Relaxed structures: Pm-3m Ti3AlC(100) on Pbam PbZrO3(001)

4 cells of Ti3AlC(100) on 1 of PbZrO3(001), with [011] along [100]; the film is strained by +0.2% and −0.1% in the plane and +0.1% along its normal. The learned potential PET-MAD placed the film on the substrate, for up to three pairs of terminations. DFT then relaxed up to 6 Å on each side of the interface, with the rest of the substrate held and the rest of the film rigid, and the same atoms of each slab alone.

The interface (12 Al, 12 C, 72 O, 24 Pb, 36 Ti and 24 Zr atoms), relaxed in r2SCAN+rVV10:
180
Lattice="5.8805 0 0 0 11.8044 0 0 0 50.4" pbc="T T F"
Pb 0.816 1.592 7.491
Pb 3.758 4.315 7.49
Pb 1.85 7.668 7.833
O 4.185 7.847 7.795
O 1.24 9.854 7.794
Pb 4.792 10.034 7.827
O 4.606 2.264 7.957
O 1.671 3.641 7.957
O 0.28 0.316 9.384
O 3.228 5.578 9.389
O 0.258 6.092 9.626
O 3.192 11.617 9.622
Zr 4.489 7.271 9.76
Zr 1.544 10.436 9.759
Zr 4.364 1.495 9.894
Zr 1.427 4.406 9.894
O 2.529 8.52 9.9
O 5.467 9.186 9.899
O 2.973 2.888 10.401
O 0.034 3.013 10.399
O 4.12 7.146 11.824
O 1.182 10.557 11.823
O 4.71 1.018 11.903
Pb 1.242 1.542 11.882
Pb 4.179 4.365 11.882
O 1.774 4.884 11.904
Pb 1.685 7.46 11.892
Pb 4.629 10.252 11.894
O 0.182 2.816 13.665
O 3.122 3.086 13.665
O 2.759 8.718 13.665
O 5.699 8.989 13.665
Zr 4.36 1.469 13.931
Zr 1.42 4.433 13.931
Zr 4.46 7.371 13.931
Zr 1.52 10.335 13.931
O 2.94 0 14.111
O 0 5.902 14.111
O 0 0 14.318
O 2.94 5.902 14.318
Pb 1.189 1.45 15.976
O 4.562 1.858 15.976
O 1.622 4.045 15.976
Pb 4.129 4.452 15.976
Pb 1.752 7.352 15.976
O 4.259 7.76 15.976
O 1.319 9.947 15.976
Pb 4.692 10.354 15.976
O 0 0 17.634
O 2.94 5.902 17.634
O 2.94 0 17.841
O 0 5.902 17.841
Zr 4.36 1.469 18.021
Zr 1.42 4.433 18.021
Zr 4.46 7.371 18.021
Zr 1.52 10.335 18.021
O 0.182 2.816 18.286
O 3.122 3.086 18.286
O 2.759 8.718 18.286
O 5.699 8.989 18.286
O 4.705 1.11 20.072
Pb 1.231 1.52 20.072
Pb 4.172 4.382 20.072
O 1.764 4.792 20.072
O 4.116 7.013 20.072
Pb 1.709 7.422 20.072
Pb 4.649 10.284 20.072
O 1.176 10.694 20.072
O 0.182 2.816 21.858
O 3.122 3.086 21.858
O 2.759 8.718 21.858
O 5.699 8.989 21.858
Zr 4.36 1.469 22.124
Zr 1.42 4.433 22.124
Zr 4.46 7.371 22.124
Zr 1.52 10.335 22.124
O 2.94 0 22.304
O 0 5.902 22.304
O 0 0 22.511
O 2.94 5.902 22.511
Pb 1.189 1.45 24.169
O 4.562 1.858 24.169
O 1.622 4.045 24.169
Pb 4.129 4.452 24.169
Pb 1.752 7.352 24.169
O 4.259 7.76 24.169
O 1.319 9.947 24.169
Pb 4.692 10.354 24.169
O 0 0 25.827
O 2.94 5.902 25.827
O 2.941 0.005 26.161
Zr 4.378 1.506 26.225
Zr 1.438 4.396 26.226
O 0 5.897 26.161
Zr 4.451 7.393 26.213
Zr 1.51 10.313 26.213
O 0.227 2.779 26.465
O 3.167 3.123 26.466
O 2.733 8.698 26.468
O 5.674 9.008 26.468
O 4.761 1.09 28.259
Pb 1.247 1.354 28.323
Pb 4.187 4.549 28.324
O 1.82 4.813 28.259
O 4.07 6.999 28.251
Pb 1.681 7.304 28.285
Pb 4.621 10.404 28.284
O 1.13 10.709 28.251
Zr 4.402 1.481 30.384
Zr 1.462 4.423 30.384
Zr 4.443 7.385 30.374
O 2.67 8.567 30.416
O 5.611 9.14 30.417
Zr 1.503 10.323 30.374
O 2.726 2.718 30.458
O 5.666 3.185 30.458
O 0.292 6.181 30.481
O 3.232 11.527 30.481
O 0.329 0.309 30.558
O 3.269 5.595 30.558
Ti 0.281 0.255 32.509
Ti 2.719 2.718 32.532
Ti 5.659 3.185 32.532
Ti 3.221 5.649 32.51
Ti 0.281 6.17 32.5
Ti 2.694 8.582 32.501
Ti 5.634 9.126 32.501
Ti 3.221 11.538 32.5
C 4.427 1.466 32.564
C 1.487 4.437 32.564
C 4.435 7.386 32.552
C 1.495 10.321 32.552
Al 1.491 1.48 34.709
Ti 4.433 1.467 34.68
Ti 1.492 4.436 34.68
Al 4.431 4.423 34.709
Al 1.486 7.382 34.712
Ti 4.429 7.38 34.671
Ti 1.488 10.327 34.672
Al 4.426 10.325 34.712
Ti 0.106 0.087 36.77
C 4.429 1.476 36.774
Ti 2.873 2.865 36.773
Ti 5.813 3.038 36.773
C 1.489 4.428 36.774
Ti 3.047 5.816 36.769
Ti 0.105 5.99 36.773
C 4.429 7.378 36.77
Ti 2.874 8.768 36.775
Ti 5.814 8.939 36.775
C 1.488 10.329 36.77
Ti 3.046 11.718 36.773
Al 1.488 1.478 38.851
Ti 4.431 1.475 38.857
Ti 1.49 4.426 38.857
Al 4.428 4.429 38.851
Al 1.488 7.38 38.851
Ti 4.431 7.377 38.857
Ti 1.49 10.328 38.857
Al 4.428 10.331 38.851
Ti 0.018 0.001 40.922
Ti 2.959 -0.001 40.922
C 4.427 1.476 40.932
Ti 0.018 2.95 40.922
Ti 2.958 2.952 40.922
C 1.487 4.427 40.932
Ti 0.018 5.903 40.922
Ti 2.959 5.901 40.922
C 4.427 7.378 40.932
Ti 0.018 8.852 40.922
Ti 2.958 8.854 40.922
C 1.487 10.329 40.932
Al 1.489 1.477 42.862
Ti 4.427 1.476 42.945
Ti 1.487 4.427 42.945
Al 4.43 4.428 42.862
Al 1.489 7.379 42.862
Ti 4.427 7.378 42.945
Ti 1.487 10.329 42.945
Al 4.43 10.331 42.862

The strained slab of Pm-3m Ti3AlC(100) alone (12 Al, 12 C and 36 Ti atoms), relaxed in r2SCAN+rVV10:
60
Lattice="5.8805 0 0 0 11.8044 0 0 0 24" pbc="T T F"
C 4.437 1.475 6.72
C 1.496 4.426 6.72
C 4.437 7.377 6.72
C 1.496 10.328 6.72
Ti 0.026 -0.001 7.034
Ti 2.967 -0.001 7.035
Ti 0.026 2.95 7.035
Ti 2.967 2.95 7.034
Ti 0.026 5.902 7.034
Ti 2.967 5.902 7.035
Ti 0.026 8.853 7.035
Ti 2.967 8.853 7.034
Al 1.496 1.475 8.961
Ti 4.437 1.475 8.962
Ti 1.496 4.426 8.962
Al 4.437 4.426 8.961
Al 1.496 7.377 8.961
Ti 4.437 7.377 8.962
Ti 1.496 10.328 8.962
Al 4.437 10.328 8.961
C 4.436 1.475 11.041
C 1.496 4.426 11.041
C 4.436 7.377 11.041
C 1.496 10.328 11.041
Ti 0.026 -0.001 11.056
Ti 2.967 -0.001 11.056
Ti 0.026 2.95 11.056
Ti 2.967 2.95 11.056
Ti 0.026 5.902 11.056
Ti 2.967 5.901 11.056
Ti 0.026 8.852 11.056
Ti 2.967 8.853 11.056
Al 1.496 1.476 13.118
Ti 4.438 1.474 13.124
Ti 1.498 4.425 13.124
Al 4.436 4.428 13.118
Al 1.496 7.379 13.118
Ti 4.438 7.376 13.124
Ti 1.498 10.327 13.124
Al 4.436 10.33 13.118
Ti 0.025 0 15.189
C 4.435 1.475 15.199
Ti 0.026 2.949 15.189
Ti 2.966 2.951 15.189
C 1.494 4.426 15.199
Ti 0.025 5.902 15.189
Ti 2.966 5.9 15.189
C 4.435 7.377 15.199
Ti 0.026 8.852 15.189
Ti 2.966 8.853 15.189
C 1.494 10.328 15.199
Ti 2.966 11.803 15.189
Al 1.497 1.476 17.129
Al 4.437 4.427 17.129
Al 1.497 7.378 17.129
Al 4.437 10.329 17.129
Ti 4.434 1.475 17.212
Ti 1.494 4.426 17.212
Ti 4.434 7.377 17.212
Ti 1.494 10.328 17.212

The interface (12 Al, 12 C, 72 O, 24 Pb, 36 Ti and 24 Zr atoms), relaxed in r2SCAN+rVV10:
180
Lattice="5.8805 0 0 0 11.8044 0 0 0 50.4" pbc="T T F"
Pb 1.123 1.361 7.586
Pb 4.069 4.543 7.594
Pb 1.805 7.257 7.601
Pb 4.75 10.448 7.601
O 4.814 0.945 7.724
O 1.878 4.953 7.725
O 3.997 6.843 7.727
O 1.06 10.867 7.726
O 0.334 2.697 9.406
O 3.272 3.201 9.405
O 2.614 8.608 9.406
O 5.556 9.095 9.401
Zr 4.384 1.483 9.691
Zr 1.443 4.419 9.692
Zr 4.435 7.383 9.69
Zr 1.496 10.324 9.691
O 5.875 5.896 9.759
O 2.944 11.802 9.762
O 2.935 5.903 10.229
O 5.878 11.8 10.231
Pb 1.174 1.439 11.766
O 4.551 1.85 11.754
O 1.608 4.05 11.754
Pb 4.113 4.468 11.766
Pb 1.763 7.347 11.768
O 4.275 7.749 11.753
O 1.337 9.956 11.754
Pb 4.701 10.369 11.768
O 0 0 13.418
O 2.94 5.902 13.418
O 2.94 0 13.625
O 0 5.902 13.625
Zr 4.36 1.469 13.805
Zr 1.42 4.433 13.805
Zr 4.46 7.371 13.805
Zr 1.52 10.335 13.805
O 0.182 2.816 14.071
O 3.122 3.086 14.071
O 2.759 8.718 14.071
O 5.699 8.989 14.071
O 4.705 1.11 15.857
Pb 1.231 1.52 15.857
Pb 4.172 4.382 15.857
O 1.764 4.792 15.857
O 4.116 7.013 15.857
Pb 1.709 7.422 15.857
Pb 4.649 10.284 15.857
O 1.176 10.694 15.857
O 0.182 2.816 17.642
O 3.122 3.086 17.642
O 2.759 8.718 17.642
O 5.699 8.989 17.642
Zr 4.36 1.469 17.908
Zr 1.42 4.433 17.908
Zr 4.46 7.371 17.908
Zr 1.52 10.335 17.908
O 2.94 0 18.088
O 0 5.902 18.088
O 0 0 18.295
O 2.94 5.902 18.295
Pb 1.189 1.45 19.953
O 4.562 1.858 19.953
O 1.622 4.045 19.953
Pb 4.129 4.452 19.953
Pb 1.752 7.352 19.953
O 4.259 7.76 19.953
O 1.319 9.947 19.953
Pb 4.692 10.354 19.953
O 0 0 21.611
O 2.94 5.902 21.611
O 2.94 0 21.818
O 0 5.902 21.818
Zr 4.36 1.469 21.998
Zr 1.42 4.433 21.998
Zr 4.46 7.371 21.998
Zr 1.52 10.335 21.998
O 0.182 2.816 22.264
O 3.122 3.086 22.264
O 2.759 8.718 22.264
O 5.699 8.989 22.264
O 4.705 1.11 24.049
Pb 1.231 1.52 24.049
Pb 4.172 4.382 24.049
O 1.764 4.792 24.049
O 4.116 7.013 24.049
Pb 1.709 7.422 24.049
Pb 4.649 10.284 24.049
O 1.176 10.694 24.049
O 3.117 3.045 25.761
O 0.164 2.847 25.918
O 2.671 8.652 25.93
O 5.628 9.019 25.884
Zr 4.43 1.442 26.118
Zr 1.476 4.427 26.097
Zr 4.478 7.315 26.094
Zr 1.502 10.39 26.1
O 0.102 5.955 26.287
O 2.935 11.797 26.258
O 3.036 5.825 26.471
O 5.856 11.782 26.471
O 1.785 3.987 28.141
Pb 1.787 7.522 28.087
O 4.251 7.751 28.131
O 1.278 9.923 28.139
Pb 4.728 10.197 28.129
O 4.123 1.84 28.15
Pb 4.19 4.34 28.167
Pb 1.689 1.586 28.322
O 0.275 0.221 30.331
Zr 4.462 1.441 30.27
Zr 1.455 4.436 30.265
O 3.241 5.601 30.289
O 0.283 6.146 30.348
Zr 4.467 7.353 30.256
Zr 1.517 10.308 30.272
O 3.203 11.538 30.343
O 2.64 2.612 30.427
O 5.631 3.196 30.37
O 2.662 8.521 30.396
O 5.597 9.136 30.411
Ti 0.265 0.21 32.427
C 4.43 1.455 32.449
Ti 2.698 2.668 32.383
Ti 5.646 3.182 32.393
C 1.491 4.406 32.44
Ti 3.225 5.61 32.375
Ti 0.276 6.138 32.425
C 4.426 7.352 32.441
Ti 2.69 8.549 32.375
Ti 5.634 9.091 32.394
Ti 3.211 11.533 32.407
C 1.497 10.29 32.451
Al 1.49 1.452 34.596
Ti 4.424 1.461 34.565
Ti 1.504 4.401 34.56
Al 4.441 4.415 34.594
Al 1.491 7.356 34.607
Ti 4.421 7.359 34.562
Ti 1.496 10.294 34.567
Al 4.438 10.316 34.6
Ti 0.11 0.066 36.661
C 4.434 1.456 36.66
Ti 2.877 2.844 36.658
Ti 5.817 3.018 36.659
C 1.494 4.407 36.658
Ti 3.051 5.795 36.664
Ti 0.108 5.967 36.659
C 4.434 7.358 36.659
Ti 2.876 8.745 36.662
Ti 5.816 8.92 36.661
C 1.493 10.309 36.662
Ti 3.051 11.697 36.661
Al 1.492 1.457 38.739
Ti 4.434 1.454 38.745
Ti 1.494 4.405 38.745
Al 4.432 4.408 38.739
Al 1.492 7.359 38.739
Ti 4.434 7.356 38.745
Ti 1.494 10.307 38.745
Al 4.432 10.31 38.739
C 4.431 1.455 40.821
Ti 0.022 2.929 40.81
Ti 2.962 2.931 40.81
C 1.491 4.406 40.821
Ti 0.022 5.882 40.81
Ti 2.963 5.881 40.81
C 4.431 7.357 40.821
Ti 0.022 8.832 40.81
Ti 2.962 8.833 40.81
C 1.491 10.308 40.821
Ti 0.022 11.784 40.81
Ti 2.963 11.783 40.81
Al 1.493 1.456 42.75
Ti 4.431 1.455 42.834
Ti 1.491 4.406 42.834
Al 4.434 4.407 42.75
Al 1.493 7.359 42.75
Ti 4.431 7.357 42.834
Ti 1.491 10.308 42.834
Al 4.434 10.31 42.75

The interface (12 Al, 12 C, 72 O, 24 Pb, 36 Ti and 24 Zr atoms), relaxed in r2SCAN+rVV10:
180
Lattice="5.8805 0 0 0 11.8044 0 0 0 50.4" pbc="T T F"
Pb 0.816 1.592 7.433
Pb 3.758 4.315 7.432
O 4.185 7.847 7.736
O 1.24 9.854 7.736
Pb 1.85 7.668 7.775
Pb 4.792 10.034 7.769
O 4.606 2.264 7.899
O 1.671 3.641 7.898
O 0.28 0.316 9.325
O 3.228 5.578 9.331
O 0.258 6.092 9.567
O 3.192 11.617 9.563
Zr 4.489 7.271 9.702
Zr 1.544 10.436 9.701
Zr 4.364 1.495 9.836
Zr 1.427 4.406 9.835
O 2.529 8.52 9.841
O 5.467 9.186 9.84
O 2.973 2.888 10.342
O 0.034 3.013 10.34
O 4.71 1.018 11.845
Pb 1.242 1.542 11.823
Pb 4.179 4.365 11.823
O 1.774 4.884 11.846
O 4.12 7.146 11.765
Pb 1.685 7.46 11.834
Pb 4.629 10.252 11.836
O 1.182 10.557 11.764
O 0.182 2.816 13.607
O 3.122 3.086 13.607
O 2.759 8.718 13.607
O 5.699 8.989 13.607
Zr 4.36 1.469 13.872
Zr 1.42 4.433 13.872
Zr 4.46 7.371 13.872
Zr 1.52 10.335 13.872
O 2.94 0 14.053
O 0 5.902 14.053
O 0 0 14.26
O 2.94 5.902 14.26
Pb 1.189 1.45 15.917
O 4.562 1.858 15.917
O 1.622 4.045 15.917
Pb 4.129 4.452 15.917
Pb 1.752 7.352 15.917
O 4.259 7.76 15.917
O 1.319 9.947 15.917
Pb 4.692 10.354 15.917
O 0 0 17.575
O 2.94 5.902 17.575
O 2.94 0 17.782
O 0 5.902 17.782
Zr 4.36 1.469 17.963
Zr 1.42 4.433 17.963
Zr 4.46 7.371 17.963
Zr 1.52 10.335 17.963
O 0.182 2.816 18.228
O 3.122 3.086 18.228
O 2.759 8.718 18.228
O 5.699 8.989 18.228
O 4.705 1.11 20.014
Pb 1.231 1.52 20.014
Pb 4.172 4.382 20.014
O 1.764 4.792 20.014
O 4.116 7.013 20.014
Pb 1.709 7.422 20.014
Pb 4.649 10.284 20.014
O 1.176 10.694 20.014
O 0.182 2.816 21.8
O 3.122 3.086 21.8
O 2.759 8.718 21.8
O 5.699 8.989 21.8
Zr 4.36 1.469 22.065
Zr 1.42 4.433 22.065
Zr 4.46 7.371 22.065
Zr 1.52 10.335 22.065
O 2.94 0 22.246
O 0 5.902 22.246
O 0 0 22.453
O 2.94 5.902 22.453
Pb 1.189 1.45 24.11
O 4.562 1.858 24.11
O 1.622 4.045 24.11
Pb 4.129 4.452 24.11
Pb 1.752 7.352 24.11
O 4.259 7.76 24.11
O 1.319 9.947 24.11
Pb 4.692 10.354 24.11
O 0 0 25.768
O 2.94 5.902 25.768
O 0 5.902 25.904
O 2.94 0 26.147
Zr 4.386 1.494 26.164
Zr 1.413 4.439 26.154
Zr 4.468 7.365 26.154
Zr 1.494 10.31 26.164
O 0.212 2.791 26.416
O 3.136 3.099 26.392
O 2.745 8.706 26.392
O 5.67 9.013 26.415
O 4.723 1.155 28.23
Pb 1.319 1.402 28.212
Pb 4.172 4.362 28.178
O 1.716 4.855 28.185
O 4.166 6.949 28.185
Pb 1.71 7.441 28.178
Pb 4.562 10.401 28.212
O 1.159 10.648 28.23
O 2.947 2.923 29.548
O 2.936 8.878 29.549
Zr 1.505 4.407 30.223
Zr 4.378 7.394 30.223
Zr 4.343 1.528 30.269
Zr 1.539 10.274 30.268
O 0.036 2.943 30.48
O 5.849 8.857 30.48
O 2.943 11.802 30.511
O 0.002 -0.001 30.601
O 0.002 5.902 30.553
O 2.943 5.899 30.565
Al 0.003 5.899 32.531
Al 0.003 11.802 32.527
Ti 0.009 2.947 32.559
Ti 2.943 5.898 32.571
Ti 5.878 8.852 32.559
Ti 2.943 11.802 32.574
Al 2.941 2.959 32.725
Al 2.945 8.838 32.724
Ti 4.447 1.437 34.604
Ti 1.476 1.476 34.602
C 0 2.948 34.632
Ti 4.412 4.424 34.605
Ti 1.439 4.454 34.617
C 2.943 5.898 34.643
Ti 4.448 7.342 34.616
Ti 1.475 7.374 34.605
C 0.006 8.849 34.632
Ti 4.411 10.322 34.601
Ti 1.44 10.36 34.604
C 2.943 11.8 34.642
Ti 0.003 2.946 36.695
Al 2.944 2.946 36.697
Al 0.003 5.899 36.708
Ti 2.944 5.899 36.699
Ti 0.004 8.851 36.695
Al 2.943 8.85 36.697
Al 0.003 11.8 36.705
Ti 2.944 11.801 36.698
Ti 1.474 1.473 38.766
Ti 4.414 1.47 38.765
C 0.002 2.947 38.777
Ti 1.473 4.421 38.765
Ti 4.414 4.424 38.766
C 2.943 5.898 38.777
Ti 1.474 7.375 38.766
Ti 4.414 7.373 38.765
C 0.002 8.85 38.777
Ti 1.473 10.324 38.765
Ti 4.414 10.326 38.766
C 2.943 11.801 38.777
Ti 0.004 2.948 40.831
Ti 2.944 5.899 40.831
Ti 0.004 8.85 40.831
Ti 2.944 11.801 40.831
Al 2.944 2.95 40.862
Al 0.004 5.901 40.862
Al 2.944 8.852 40.862
Al 0.004 11.803 40.862
Ti 1.476 1.471 42.759
Ti 4.415 1.473 42.76
Ti 1.475 4.424 42.76
Ti 4.416 4.422 42.759
Ti 1.476 7.373 42.759
Ti 4.415 7.375 42.76
Ti 1.475 10.326 42.76
Ti 4.416 10.324 42.759
C 0.005 2.949 43.047
C 2.946 5.9 43.047
C 0.005 8.851 43.047
C 2.946 11.802 43.047

The strained slab of Pm-3m Ti3AlC(100) alone (12 Al, 12 C and 36 Ti atoms), relaxed in r2SCAN+rVV10:
60
Lattice="5.8805 0 0 0 11.8044 0 0 0 24" pbc="T T F"
Ti 0.005 2.943 6.749
Ti 2.946 5.894 6.749
Ti 0.005 8.845 6.749
Ti 2.946 11.796 6.749
Al 2.946 2.943 6.859
Al 0.005 5.894 6.859
Al 2.946 8.845 6.859
Al 0.005 11.796 6.859
Ti 1.476 1.468 8.804
Ti 4.416 1.467 8.804
C 0.005 2.943 8.789
Ti 1.475 4.418 8.804
Ti 4.416 4.419 8.804
C 2.945 5.894 8.789
Ti 1.476 7.37 8.804
Ti 4.416 7.37 8.804
C 0.005 8.845 8.789
Ti 1.475 10.321 8.804
Ti 4.416 10.321 8.804
C 2.945 11.796 8.789
Ti 0.006 2.943 10.86
Al 2.946 2.943 10.877
Al 0.005 5.894 10.877
Ti 2.946 5.894 10.86
Ti 0.006 8.845 10.86
Al 2.946 8.845 10.877
Al 0.005 11.796 10.877
Ti 2.946 11.796 10.86
Ti 1.476 1.469 12.934
Ti 4.416 1.466 12.932
C 0.004 2.943 12.944
Ti 1.475 4.417 12.932
Ti 4.416 4.42 12.934
C 2.945 5.894 12.944
Ti 1.476 7.371 12.934
Ti 4.416 7.368 12.932
C 0.004 8.845 12.944
Ti 1.475 10.319 12.932
Ti 4.416 10.322 12.934
C 2.945 11.796 12.944
Ti 0.006 2.944 14.999
Al 2.946 2.945 15.029
Al 0.006 5.896 15.029
Ti 2.946 5.895 14.999
Ti 0.006 8.846 14.999
Al 2.946 8.848 15.029
Al 0.006 11.799 15.029
Ti 2.946 11.797 14.999
Ti 1.478 1.467 16.926
Ti 4.417 1.468 16.927
Ti 1.477 4.42 16.927
Ti 4.418 4.418 16.926
Ti 1.478 7.369 16.926
Ti 4.417 7.371 16.927
Ti 1.477 10.322 16.927
Ti 4.418 10.32 16.926
C 0.007 2.944 17.214
C 2.948 5.895 17.214
C 0.007 8.846 17.214
C 2.948 11.797 17.214
